Relaxed point defects in SrAl2S4 (Fddd)

Each is one defect in a periodic cell, named by the atoms that it adds and removes. Nearby atoms may have rearranged, and its site needn't be the most stable one. Unless it was free, the lattice is the bulk crystal's, which may come from another functional.

Sn in place of one Al atom (Al63S128SnSr32, charge +1), relaxed in r2SCAN:
224
Lattice="-12.1753 10.275 -10.5216 12.1753 10.275 -10.5216 -12.1753 -10.275 -10.5216" pbc="T T T"
S -9.12 10.285 -28.003
Al -10.69 5.403 -26.295
S -15.045 6.67 -26.318
S -9.247 7.114 -26.288
S -12.341 8.738 -26.319
Al -10.152 9.186 -26.305
Al -8.114 11.379 -26.301
S -18.254 5.14 -24.599
S -12.182 5.134 -24.607
S -6.075 5.144 -24.601
S -9.135 10.285 -24.603
S -6.053 15.406 -24.598
Sr -13.695 7.704 -23.671
Sr -7.602 7.703 -23.673
Sr -10.649 2.588 -23.631
Sr -4.539 12.837 -23.635
S -6.083 10.278 -22.755
S -15.2 5.127 -22.743
S -9.135 5.141 -22.749
S -3.031 5.135 -22.747
S -3.04 15.415 -22.744
S -15.384 1.532 -21.064
S -3.211 1.536 -21.056
S -5.915 3.609 -21.065
Al -16.689 5.399 -21.056
Al -4.528 5.401 -21.063
S -5.964 7.11 -21.059
S -9.247 8.305 -21.06
S -2.879 8.758 -21.052
Al -19.74 0.264 -21.033
Al -7.566 0.271 -21.024
Al -13.191 1.096 -21.045
Al -1.022 1.086 -21.049
S -21.178 1.978 -21.031
S -9.005 1.976 -21.025
S -12.289 3.17 -21.024
S -0.121 3.166 -21.023
S -18.093 3.617 -21.045
Al -8.106 4.055 -21.047
Al -13.727 4.88 -21.037
Al -1.561 4.874 -21.048
Al -10.148 6.228 -21.042
S -12.339 6.673 -21.03
S -0.17 6.667 -21.015
Al -5.074 9.19 -21.05
Al -10.689 10.008 -21.04
Al -1.477 10.547 -21.044
Al -7.104 11.366 -21.05
S -9.297 11.803 -21.046
S -2.917 12.253 -21.021
S -6.212 13.447 -21.042
Al -2.012 14.328 -21.041
Al -4.051 16.502 -21.038
S -3.053 5.139 -19.353
S -18.253 0.006 -19.34
S -12.178 0.002 -19.343
S -6.071 -0.009 -19.341
S -0.008 -0.003 -19.341
S -9.118 5.141 -19.34
S -15.219 5.153 -19.349
S -12.162 10.272 -19.34
S -6.091 10.28 -19.344
S 0.009 10.266 -19.348
S -3.029 15.414 -19.335
Sr 1.545 2.514 -18.457
Sr -1.604 7.743 -18.453
Sr -19.777 -2.569 -18.385
Sr -7.61 -2.566 -18.372
Sr -16.709 2.568 -18.421
Sr -10.647 2.574 -18.409
Sr -4.594 2.562 -18.422
Sr -13.68 7.709 -18.381
Sr -7.613 7.711 -18.443
Sr -4.575 12.857 -18.419
Sr 1.526 12.861 -18.427
Sr -1.521 17.978 -18.445
S -15.228 0 -17.48
S -9.123 0.002 -17.488
S -3.051 -0.004 -17.481
S -18.209 5.145 -17.488
S -12.173 5.14 -17.488
S -0.114 5.07 -17.537
S -6.074 5.155 -17.482
S -9.134 10.271 -17.48
S -3.039 10.284 -17.487
S 3.052 10.267 -17.486
S 0.014 15.423 -17.48
Al -10.69 -4.874 -15.772
Al -17.24 -4.038 -15.785
Al -5.063 -4.047 -15.784
S -15.046 -3.603 -15.798
S -9.254 -3.162 -15.767
S -18.14 -1.957 -15.766
S -5.961 -1.969 -15.766
S -12.346 -1.525 -15.798
Al -10.154 -1.084 -15.786
Al -4.526 -0.257 -15.773
Al -16.703 -0.246 -15.775
Al -1.564 0.242 -15.791
Al -13.733 0.271 -15.792
Al -8.114 1.09 -15.78
S -5.923 1.529 -15.767
S -18.103 1.553 -15.768
S -12.285 1.971 -15.799
S -0.11 1.953 -15.794
S -9.005 3.171 -15.8
S 3.161 3.211 -15.797
S -15.369 3.599 -15.766
S -3.264 3.584 -15.767
Al -13.178 4.049 -15.78
Al -1.097 3.959 -15.779
Al 4.706 4.818 -15.79
Al -7.57 4.883 -15.792
Al -16.734 5.398 -15.774
Al -4.615 5.415 -15.773
Al -11.146 6.229 -15.784
Sn 1.098 6.202 -15.784
S -8.956 6.675 -15.798
S 3.403 6.728 -15.797
S -15.315 7.113 -15.766
S -3.147 7.106 -15.766
S -12.044 8.306 -15.765
S 0.089 8.391 -15.768
S -6.247 8.741 -15.797
S 5.934 8.741 -15.801
Al -4.063 9.187 -15.785
Al -10.604 10.013 -15.773
Al 1.601 10.076 -15.776
Al -7.641 10.535 -15.791
Al 4.549 10.538 -15.794
Al -2.029 11.38 -15.783
S 0.169 11.815 -15.769
S -6.202 12.246 -15.799
S 5.975 12.251 -15.8
S -2.924 13.448 -15.799
S 2.878 13.885 -15.767
Al -7.105 14.324 -15.779
Al 5.07 14.33 -15.78
Al -1.478 15.155 -15.791
S -12.182 -5.141 -14.083
S -15.207 0.013 -14.087
S -9.14 0.001 -14.078
S -3.03 0.009 -14.083
S -12.157 5.14 -14.077
S -6.096 5.141 -14.084
S -9.112 10.286 -14.084
S -3.054 10.287 -14.082
S 3.073 10.281 -14.084
S -0.101 5.076 -14.024
Sr -13.69 -2.564 -13.163
Sr -7.612 -2.566 -13.164
Sr -10.645 2.574 -13.186
Sr -13.682 7.708 -13.153
Sr -7.617 7.709 -13.15
Sr -4.575 12.854 -13.175
Sr 7.622 12.851 -13.189
Sr -10.648 -7.705 -13.129
Sr 1.547 2.523 -13.134
Sr -4.587 2.565 -13.112
Sr 4.65 7.735 -13.082
Sr -1.599 7.759 -13.081
S -9.139 -5.133 -12.212
S -12.18 0.012 -12.222
S -6.082 0.007 -12.232
S -0.002 0.005 -12.213
S -9.116 5.131 -12.218
S -3.054 5.141 -12.219
S 3.048 5.15 -12.236
S -12.162 10.278 -12.226
S -6.095 10.282 -12.216
S 0.011 10.281 -12.231
S 6.084 10.301 -12.21
S -5.946 -3.158 -10.563
S 0.123 7.115 -10.553
Al -8.107 -6.218 -10.513
Al -10.153 -4.041 -10.514
S -9.251 -1.967 -10.539
S -2.863 -1.527 -10.509
Al -5.049 -1.076 -10.537
Al -10.691 -0.257 -10.533
Al -1.476 0.265 -10.508
Al -7.108 1.092 -10.527
S -9.299 1.531 -10.533
S -2.92 1.972 -10.506
S -6.207 3.168 -10.5
S -11.998 3.608 -10.538
S 0.172 3.614 -10.547
Al -2.023 4.047 -10.517
Al -7.649 4.876 -10.51
Al 4.525 4.878 -10.522
Al -10.61 5.402 -10.532
Al 1.561 5.408 -10.531
Al -4.071 6.223 -10.502
S -6.257 6.667 -10.504
S 5.928 6.662 -10.495
S -12.05 7.11 -10.539
S -3.177 8.306 -10.509
S 9.015 8.307 -10.54
S -8.958 8.75 -10.501
S 3.219 8.751 -10.504
Al -11.15 9.185 -10.523
Al 1.027 9.193 -10.523
Al -4.609 10.024 -10.523
Al 7.579 10.017 -10.524
S -9.131 -5.127 -8.797
S -6.075 0.006 -8.827
S -9.142 5.148 -8.823
S -3.028 5.136 -8.811
S 3.034 5.145 -8.835
Sr -7.539 -2.548 -7.997
Sr -4.556 2.576 -7.885
Sr 1.525 2.569 -7.881
Sr -1.512 7.71 -7.91
S -3.026 0.005 -6.967
S -6.092 5.144 -6.965
S 0.015 5.147 -6.958
S 6.081 5.14 -6.964
Al -4.043 -1.087 -5.265
Al -2.012 1.092 -5.259
S -2.913 3.168 -5.277
Al -1.478 4.879 -5.269
S 0.179 1.531 -5.244
S 2.879 3.611 -5.245
S -3.044 0.004 -3.556

Sn in place of one Al atom (Al63S128SnSr32, atomic moments summing to 0.7 μB), relaxed in r2SCAN:
224
Lattice="-12.1753 10.275 -10.5216 12.1753 10.275 -10.5216 -12.1753 -10.275 -10.5216" pbc="T T T"
S -9.13 10.311 -28.002
Al -10.693 5.412 -26.294
S -15.048 6.661 -26.318
S -9.251 7.125 -26.286
S -12.339 8.714 -26.32
Al -10.154 9.205 -26.305
Al -8.12 11.413 -26.301
S -18.254 5.135 -24.596
S -12.184 5.131 -24.605
S -6.078 5.154 -24.595
S -9.146 10.31 -24.605
S -5.995 15.395 -24.584
Sr -10.649 2.562 -23.651
Sr -13.698 7.701 -23.671
Sr -7.614 7.718 -23.679
Sr -4.54 12.839 -23.638
S -9.143 5.14 -22.756
S -3.035 5.135 -22.755
S -6.081 10.28 -22.755
S -15.204 5.123 -22.743
S -3.025 15.411 -22.737
Al -13.192 1.088 -21.051
Al -1.024 1.085 -21.057
S -15.384 1.529 -21.062
S -3.215 1.529 -21.059
S -0.135 3.164 -21.058
S -5.93 3.603 -21.082
Al -8.116 4.049 -21.056
Al -4.55 5.402 -21.087
S -5.982 7.116 -21.078
S -9.251 8.307 -21.062
Al -10.689 10.015 -21.052
Al -7.112 11.366 -21.053
S -9.303 11.809 -21.058
Al -19.745 0.271 -21.022
Al -7.569 0.265 -21.029
S -21.186 1.979 -21.012
S -9.012 1.97 -21.027
S -12.289 3.164 -21.031
S -18.097 3.616 -21.042
Al -13.725 4.873 -21.042
Al -1.581 4.872 -21.031
Al -16.69 5.395 -21.05
Al -10.149 6.228 -21.047
S -12.339 6.669 -21.033
S -0.179 6.662 -21.016
S -2.879 8.747 -21.029
Al -5.071 9.188 -21.05
Al -1.481 10.534 -21.028
S -2.915 12.247 -21.015
S -6.215 13.443 -21.037
Al -2.009 14.322 -21.032
Al -4.054 16.494 -21.038
S -15.209 5.146 -19.351
S -3.107 5.149 -19.372
S -18.251 0.001 -19.336
S -12.18 -0.001 -19.343
S -6.079 -0.011 -19.341
S -0.018 -0.001 -19.343
S -9.121 5.139 -19.346
S -12.155 10.267 -19.343
S -6.098 10.277 -19.346
S 0.012 10.26 -19.34
S -3.032 15.409 -19.331
Sr -19.789 -2.556 -18.374
Sr -7.613 -2.571 -18.379
Sr -16.714 2.566 -18.411
Sr -10.648 2.567 -18.416
Sr -4.593 2.564 -18.427
Sr 1.478 2.564 -18.427
Sr -13.673 7.705 -18.384
Sr -7.609 7.707 -18.443
Sr -1.549 7.694 -18.386
Sr -4.567 12.842 -18.411
Sr 1.528 12.839 -18.404
Sr -1.524 17.975 -18.444
S -0.319 4.955 -17.613
S -15.226 -0.006 -17.476
S -9.134 -0.005 -17.487
S -3.064 -0.023 -17.48
S -18.151 5.135 -17.49
S -12.162 5.135 -17.487
S -6.102 5.143 -17.481
S -9.132 10.269 -17.48
S -3.039 10.263 -17.484
S 3.059 10.265 -17.479
S 0.013 15.42 -17.478
Al -10.693 -4.873 -15.77
Al -5.065 -4.052 -15.782
Al -17.239 -4.039 -15.782
S -15.046 -3.602 -15.794
S -9.256 -3.164 -15.765
S -18.139 -1.96 -15.764
S -5.971 -1.979 -15.764
S -12.351 -1.534 -15.794
Al -10.162 -1.09 -15.782
Al -4.537 -0.266 -15.773
Al -16.703 -0.249 -15.772
Al -1.569 0.215 -15.791
Al -13.732 0.265 -15.789
Al -8.126 1.082 -15.778
S -18.095 1.546 -15.766
S -5.942 1.514 -15.766
S -0.139 1.924 -15.793
S -12.27 1.957 -15.796
S -9.02 3.163 -15.797
S 3.195 3.254 -15.796
S -3.344 3.538 -15.762
S -15.34 3.589 -15.763
Al -1.167 3.936 -15.787
Al -13.158 4.038 -15.777
Al -7.588 4.877 -15.788
Al 4.734 4.906 -15.785
Al -16.699 5.394 -15.769
Al -4.64 5.394 -15.771
Sn 1.196 5.991 -15.817
Al -11.144 6.232 -15.783
S -8.96 6.679 -15.796
S 3.583 6.844 -15.78
S -15.283 7.119 -15.764
S -3.178 7.084 -15.764
S -12.041 8.31 -15.765
S 0.139 8.283 -15.77
S -6.258 8.741 -15.796
S 6.007 8.799 -15.797
Al -4.067 9.171 -15.783
Al -10.599 10.014 -15.771
Al 1.585 9.997 -15.774
Al -7.641 10.536 -15.79
Al 4.553 10.541 -15.79
Al -2.016 11.351 -15.78
S 0.18 11.783 -15.767
S -6.205 12.247 -15.798
S 5.97 12.27 -15.797
S -2.911 13.43 -15.797
S 2.877 13.897 -15.765
Al -7.106 14.324 -15.778
Al 5.068 14.342 -15.777
Al -1.478 15.146 -15.79
S -12.181 -5.139 -14.081
S -15.205 0.007 -14.084
S -9.15 -0.005 -14.073
S -3.042 -0.011 -14.083
S -12.144 5.137 -14.074
S -6.123 5.13 -14.078
S -9.109 10.284 -14.081
S -3.053 10.263 -14.079
S 3.078 10.279 -14.085
S -0.267 4.978 -13.989
Sr -7.616 -2.571 -13.153
Sr -10.645 2.568 -13.174
Sr 1.485 2.567 -13.165
Sr -4.566 12.842 -13.18
Sr 7.619 12.85 -13.192
Sr -10.644 -7.701 -13.12
Sr -13.695 -2.568 -13.147
Sr -4.592 2.559 -13.107
Sr -13.675 7.705 -13.148
Sr -7.609 7.708 -13.147
Sr -1.545 7.692 -13.146
Sr 4.667 7.731 -13.115
S -9.14 -5.134 -12.199
S -12.185 0.008 -12.213
S -6.087 0.002 -12.228
S -0.011 0.006 -12.216
S -9.117 5.132 -12.209
S -3.105 5.134 -12.2
S 3.038 5.151 -12.237
S -12.153 10.27 -12.227
S -6.101 10.286 -12.21
S 0.008 10.269 -12.231
S 6.088 10.302 -12.21
S -5.945 -3.162 -10.559
Al -8.115 -6.219 -10.494
Al -10.161 -4.04 -10.502
S -9.251 -1.969 -10.533
S -2.865 -1.53 -10.503
Al -5.052 -1.08 -10.531
Al -10.691 -0.261 -10.524
Al -1.478 0.263 -10.505
Al -7.105 1.092 -10.52
S -9.297 1.529 -10.529
S -2.922 1.969 -10.5
S -6.211 3.171 -10.49
S -11.995 3.603 -10.528
S 0.161 3.611 -10.512
Al -2.036 4.053 -10.517
Al -7.652 4.879 -10.498
Al 4.518 4.874 -10.529
Al -10.61 5.397 -10.522
Al 1.555 5.4 -10.53
Al -4.085 6.229 -10.49
S -6.272 6.677 -10.486
S 5.927 6.656 -10.495
S -12.046 7.108 -10.533
S 0.119 7.109 -10.546
S -3.174 8.303 -10.523
S 9.01 8.301 -10.541
S 3.218 8.746 -10.504
S -8.958 8.752 -10.497
Al -11.149 9.187 -10.515
Al 1.025 9.185 -10.526
Al -4.607 10.017 -10.522
Al 7.574 10.013 -10.521
S -9.14 -5.121 -8.784
S -6.068 0.011 -8.823
S -9.145 5.147 -8.811
S -3.034 5.143 -8.799
S 3.036 5.143 -8.835
Sr -7.52 -2.552 -7.95
Sr -4.556 2.577 -7.878
Sr 1.528 2.571 -7.887
Sr -1.519 7.709 -7.917
S -2.981 0.02 -6.971
S 6.081 5.136 -6.964
S -6.095 5.153 -6.964
S 0.014 5.15 -6.956
Al -3.992 -1.064 -5.263
Al -1.986 1.108 -5.257
S -2.91 3.172 -5.274
Al -1.477 4.884 -5.266
S 0.202 1.543 -5.242
S 2.878 3.613 -5.243
S -2.999 0.02 -3.549

Sn in place of one Al atom (Al15S32SnSr8, charge +1), loosely relaxed in HSE06:
56
Lattice="-6.0877 10.275 0 -6.0877 -10.275 0 -6.0877 0 10.5216" pbc="T T T"
S -6.214 -7.109 0.015
Al -4.071 -4.056 0.025
S -6.261 -3.618 0.038
S -3.179 -1.973 0.008
Al -4.614 -0.263 0.014
Al -7.568 0.283 0.014
S -9.013 1.983 0.02
Al -8.113 4.06 0.018
S -9.148 -5.133 1.681
S -12.176 -0.002 1.689
S -6.091 -0.008 1.71
S -9.132 5.141 1.734
Sr -7.55 7.717 2.534
Sr -7.688 -2.539 2.599
Sr -10.643 2.525 2.59
Sr -4.576 2.564 2.61
S -6.194 -5.203 3.512
S -9.136 0.009 3.561
S -3.045 -0.012 3.562
S -6.044 5.145 3.559
S -12.345 -1.554 5.245
S -9.028 3.206 5.247
S -8.804 6.716 5.247
S -9.341 -6.704 5.278
Al -7.172 -6.317 5.266
Al -10.669 -4.865 5.273
S -9.226 -3.163 5.276
S -5.998 -1.889 5.273
Al -10.158 -1.094 5.257
Al -4.505 -0.191 5.268
Al -13.729 0.243 5.254
Al -8.138 1.105 5.266
S -5.949 1.554 5.276
S -12.276 1.945 5.25
Al -7.487 4.815 5.254
Sn -11.092 6.202 5.26
S -12.154 -5.145 6.968
S -15.203 0.003 6.96
S -9.157 0.006 6.962
S -12.269 5.08 7.015
Sr -10.659 -7.709 7.947
Sr -10.638 2.532 7.907
Sr -13.629 -2.55 7.955
Sr -7.685 -2.525 7.951
S -9.142 -5.133 8.836
S -12.18 0.014 8.838
S -6.095 0.005 8.803
S -9.129 5.139 8.804
Al -13.746 -5.408 10.513
S -15.051 -1.509 10.518
Al -17.242 -1.077 10.497
Al -7.114 1.088 10.514
S -9.305 1.525 10.519
S -12.01 3.617 10.505
Al -10.617 5.406 10.498
S -12.052 7.117 10.471

Sn in place of one Al atom (Al15S32SnSr8, atomic moments summing to 0.7 μB), relaxed in HSE06:
56
Lattice="-6.0877 10.275 0 -6.0877 -10.275 0 -6.0877 0 10.5216" pbc="T T T"
Al -4.092 -4.037 0.042
S -6.283 -3.608 0.049
S -8.969 -1.513 0.02
Al -4.614 -0.256 0.009
Al -7.58 0.282 0.032
S -9.03 1.982 0.041
S -5.951 3.621 0.006
Al -8.141 4.066 0.033
S -9.189 -5.114 1.663
S -12.185 0.015 1.682
S -6.084 -0.002 1.711
S -9.151 5.161 1.753
Sr -10.708 2.578 2.619
Sr -4.572 2.57 2.627
Sr -7.54 7.727 2.566
Sr -7.639 -2.561 2.663
S -6.395 -5.297 3.434
S -6.015 5.152 3.548
S -3.048 -0.016 3.566
S -9.108 0.057 3.555
S -12.276 -1.508 5.246
S -8.992 3.265 5.248
Sn -10.98 6.002 5.229
S -9.392 -6.731 5.282
Al -7.226 -6.326 5.259
Al -10.662 -4.861 5.274
S -9.226 -3.147 5.277
S -5.951 -1.993 5.271
Al -10.11 -1.047 5.256
Al -4.524 -0.272 5.267
Al -13.726 0.232 5.254
Al -8.119 1.152 5.265
S -5.926 1.523 5.276
S -12.293 1.938 5.25
Al -7.472 4.925 5.259
S -8.619 6.864 5.263
S -12.122 -5.14 6.985
S -15.206 -0.004 6.955
S -9.128 0.052 6.967
S -12.434 5.005 7.054
Sr -10.656 -7.711 7.93
Sr -7.638 -2.561 7.888
Sr -13.616 -2.541 7.936
Sr -10.701 2.58 7.874
S -12.193 0.034 8.846
S -6.09 0.006 8.798
S -9.146 5.151 8.795
S -9.18 -5.126 8.864
S -12.321 -7.101 10.502
Al -13.771 -5.399 10.52
S -9.267 -1.965 10.511
Al -17.245 -1.071 10.5
Al -7.123 1.094 10.497
S -9.314 1.536 10.506
Al -10.645 5.409 10.483
S -12.069 7.128 10.462

Sn in place of one Al atom (Al15S32SnSr8, charge -1), relaxed in HSE06:
56
Lattice="-6.0877 10.275 0 -6.0877 -10.275 0 -6.0877 0 10.5216" pbc="T T T"
Al -4.088 -4.082 0.037
S -6.274 -3.632 0.002
S -3.195 -1.991 0.002
S -8.963 -1.56 0.009
Al -4.615 -0.264 0.007
Al -7.591 0.24 0.022
S -9.028 1.951 0.006
Al -7.638 -5.444 0.092
S -9.213 -5.115 1.677
S -12.174 -0.027 1.664
S -6.085 -0.009 1.702
S -9.103 5.119 1.706
Sr -4.538 2.598 2.637
Sr -7.596 7.701 2.589
Sr -7.501 -2.681 2.724
Sr -10.737 2.641 2.655
S -6.253 -5.281 3.278
S -9.089 0.013 3.54
S -3.059 0.02 3.544
S -6.062 5.148 3.557
Al -7.046 -6.152 5.088
S -8.875 6.644 5.132
S -12.329 -1.498 5.218
Al -10.146 -1.058 5.218
Al -4.572 -0.188 5.231
Al -13.735 0.289 5.227
S -9.262 -6.662 5.272
Al -10.667 -4.901 5.255
S -9.272 -3.151 5.275
S -5.983 -1.895 5.271
Al -8.103 1.105 5.254
S -5.924 1.621 5.253
S -12.298 1.979 5.256
S -9.006 3.17 5.263
Al -7.542 4.86 5.26
Sn -10.678 6.946 6.839
S -15.22 0.003 6.916
S -9.161 0.019 6.948
S -12.149 -5.155 6.958
S -12.346 5.053 7.003
Sr -10.714 2.58 7.831
Sr -10.637 -7.711 7.886
Sr -13.613 -2.571 7.871
Sr -7.751 -2.556 7.901
S -9.187 -5.149 8.835
S -12.193 -0.002 8.839
S -6.09 -0.029 8.783
S -9.086 5.035 8.849
S -12.287 -7.143 10.474
Al -17.243 -1.126 10.477
Al -7.104 1.064 10.489
S -9.298 1.509 10.494
S -12.026 3.576 10.507
Al -14.213 4.029 10.511
Al -10.642 5.373 10.479
S -12.085 7.081 10.464

Sn in place of one Al atom (Al15S32SnSr8, charge -2, atomic moments summing to 0.5 μB), loosely relaxed in HSE06:
56
Lattice="-6.0877 10.275 0 -6.0877 -10.275 0 -6.0877 0 10.5216" pbc="T T T"
Al -4.099 -4.09 0.037
S -3.204 -2.001 0.034
Al -4.565 5.366 0.002
Al -7.646 -5.439 0.098
S -6.016 7.064 0.059
S -9.2 -5.13 1.702
S -12.181 -0.021 1.673
S -6.095 -0.012 1.68
S -9.11 5.096 1.697
Sr -4.524 2.594 2.637
Sr -7.466 -2.688 2.736
Sr -10.728 2.637 2.656
Sr -7.623 7.666 2.667
S -6.254 -5.301 3.278
S -9.072 0.012 3.524
S -3.031 0.053 3.522
S -6.019 5.113 3.524
Al -6.998 -6.129 5.134
S -8.883 6.667 5.12
Al -10.654 -4.922 5.234
S -9.273 -3.156 5.242
S -5.943 -1.889 5.224
S -12.304 -1.478 5.207
Al -10.124 -1.052 5.211
Al -4.555 -0.195 5.195
Al -13.72 0.299 5.218
Al -8.082 1.111 5.236
S -5.902 1.626 5.236
S -12.277 1.979 5.243
S -8.976 3.174 5.235
Al -7.564 4.931 5.201
S -9.225 -6.661 5.278
S -12.148 -5.18 6.92
S -15.216 0.032 6.898
S -9.146 0.034 6.933
S -12.315 5.048 7.043
Sn -10.813 7.174 7.149
Sr -13.661 -2.637 7.757
Sr -10.711 2.607 7.804
Sr -10.647 -7.711 7.87
Sr -7.801 -2.593 7.885
S -9.209 -5.163 8.834
S -12.197 -0.026 8.82
S -6.106 -0.043 8.8
S -9.109 5.034 8.88
S -12.293 -7.139 10.473
S -12.369 -3.631 10.508
S -15.064 -1.575 10.511
Al -17.263 -1.148 10.492
Al -10.709 -0.275 10.51
Al -13.687 0.218 10.515
Al -7.104 1.066 10.494
S -9.302 1.501 10.484
S -15.117 1.937 10.505
S -12.031 3.564 10.517
Al -14.219 4.019 10.499

Sn in place of one Al atom (Al15S32SnSr8, charge -3), loosely relaxed in HSE06:
56
Lattice="-6.0877 10.275 0 -6.0877 -10.275 0 -6.0877 0 10.5216" pbc="T T T"
Al -4.027 -3.923 0.027
Al -4.462 5.482 0.006
S -6.141 -7.026 0.052
Al -7.578 -5.327 0.067
S -6.228 -3.514 0.124
S -3.107 -1.855 0.069
S -5.823 3.719 0.064
S -8.975 5.117 1.48
S -6.087 0.088 1.639
S -9.092 -5.06 1.722
S -12.157 0.047 1.669
Sr -4.583 2.631 2.572
Sr -7.655 7.622 2.625
Sr -10.55 2.761 2.687
Sr -7.559 -2.583 2.784
S -3.096 -0.06 3.48
S -9.169 -0.037 3.471
S -6.095 5.173 3.537
S -6.206 -5.032 4.127
S -12.272 1.801 4.942
S -9.357 -6.671 5.041
Al -13.739 0.163 5.136
S -8.805 2.927 5.147
Al -10.708 -4.881 5.228
S -12.341 -1.617 5.191
S -6.374 -1.376 5.2
Al -10.165 -1.085 5.199
Al -4.581 -0.106 5.201
Al -7.781 0.698 5.171
S -5.803 1.782 5.244
Al -7.606 4.802 5.234
S -9.283 -3.166 5.272
S -8.979 6.572 5.298
Al -7.153 -6.518 5.522
Sn -11.113 5.666 6.452
S -12.175 -5.185 6.927
S -15.196 -0.044 6.857
S -9.148 -0.026 6.91
Sr -10.597 2.541 7.684
S -13.424 3.241 7.722
Sr -10.349 -7.617 7.774
Sr -13.714 -2.605 7.799
Sr -7.49 -2.432 7.785
S -9.297 -4.817 8.699
S -12.125 -0.056 8.798
S -6.008 0.123 8.792
S -9.032 5.167 8.869
Al -14.063 4.072 9.955
Al -13.642 0.322 10.437
S -15.026 -1.474 10.48
Al -17.212 -1.018 10.491
Al -10.654 -0.185 10.506
Al -7.049 1.176 10.508
S -9.247 1.604 10.455
S -15.049 2.054 10.498
S -12.015 7.177 10.502

Sc in place of one Sr atom (Al16S32ScSr7, charge -1), loosely relaxed in r2SCAN:
56
Lattice="-6.0877 10.275 0 -6.0877 -10.275 0 -6.0877 0 10.5216" pbc="T T T"
S -6.142 -7.087 0.026
Al -4.054 -4.019 0.003
S -6.253 -3.586 0.021
S -3.164 -1.927 0.012
S -8.949 -1.512 0.031
Al -11.145 -1.069 0.042
S -5.894 3.589 0.039
Al -7.603 -5.407 0.057
Al -4.603 -0.205 0.075
Al -7.544 0.281 0.051
Al -0.996 1.135 0.111
S -5.955 7.132 0.062
S -3.197 1.598 0.195
S -9.174 -5.19 1.718
S -9.096 5.151 1.678
S -12.141 0.008 1.769
S -6.075 0.052 1.756
Sr -10.554 2.575 2.629
Sr -7.617 7.697 2.609
Sr -7.556 -2.566 2.691
Sc -3.838 2.677 2.723
S -6.051 -5.121 3.515
S -3.088 0.143 3.548
S -6.104 5.106 3.49
S -9.114 -0.013 3.573
Al -7.524 -6.828 3.929
S -9.431 -6.682 5.189
Al -10.75 -4.862 5.187
S -9.281 -3.174 5.248
S -5.959 -1.973 5.22
S -12.371 -1.541 5.247
Al -4.574 -0.228 5.247
Al -13.72 0.28 5.241
S -12.343 2.007 5.199
Al -7.594 4.888 5.197
S -9.001 6.662 5.192
Al -10.167 -1.096 5.264
Al -8.125 1.085 5.288
S -5.949 1.548 5.275
S -9.023 3.167 5.255
Al -11.224 6.145 5.36
S -12.207 -5.129 6.91
S -15.223 -0.007 6.928
S -9.182 0.008 6.979
S -12.01 5.311 7.194
Sr -10.8 2.697 7.795
Sr -10.673 -7.696 7.89
Sr -13.738 -2.583 7.872
Sr -7.536 -2.613 7.873
S -9.15 -5.119 8.811
S -12.155 0.03 8.87
S -6.11 0.032 8.887
S -9.056 5.115 8.879
S -15.081 1.985 10.504
Al -14.166 4.064 10.495
Al -10.643 5.39 10.471

Sc in place of one Sr atom (Al16S32ScSr7, charge -3), loosely relaxed in r2SCAN:
56
Lattice="-6.0877 10.275 0 -6.0877 -10.275 0 -6.0877 0 10.5216" pbc="T T T"
Al -11.173 -1.12 0.031
Al -7.588 0.258 0.036
S -3.199 1.447 -0.001
S -6.078 7.109 0.014
Al -4.096 -4.107 0.131
S -3.222 -2.027 0.089
S -8.95 -1.556 0.054
Al -4.609 -0.271 0.07
S -5.947 3.613 0.113
Al -8.167 3.956 0.111
Al -4.609 5.464 0.067
Al -6.957 -8.921 0.228
Al -7.627 -5.657 0.297
S -6.281 -3.772 0.257
S -12.104 -0.084 1.746
S -6.099 0.028 1.739
S -9.304 -4.857 1.807
S -9.252 5.005 1.853
S -7.034 -7.196 2.004
Sr -4.201 2.657 2.614
Sr -7.603 -2.509 2.723
Sr -7.582 7.746 2.658
Sc -11.165 3.72 3.485
S -2.955 0.026 3.573
S -9.078 0.052 3.56
S -6.076 5.189 3.581
Al -11.008 6.061 5.052
Al -7.145 -5.942 5.154
S -5.859 -2.032 5.16
Al -4.477 -0.29 5.233
Al -8.067 1.155 5.229
S -5.857 1.526 5.228
S -8.973 3.262 5.23
S -9.312 -6.598 5.347
Al -10.672 -4.809 5.258
S -9.207 -3.111 5.324
S -12.25 -1.457 5.302
Al -10.07 -1.002 5.266
Al -13.618 0.342 5.251
Al -7.525 5.004 5.311
S -12.252 2.115 5.39
S -8.834 6.806 5.427
S -15.138 -0.006 6.919
S -12.101 -5.028 6.97
S -9.065 0.086 6.97
S -12.118 5.245 6.993
Sr -10.512 -7.775 7.844
Sr -7.487 -2.525 7.9
Sr -13.672 -2.619 8.035
Sr -10.58 2.695 7.954
S -12.169 -0.03 8.875
S -6.014 -0.039 8.874
S -9.111 -5.125 8.951
S -9.163 5.183 9.014
S -12.694 -7.146 9.43
S -15.141 1.919 10.482
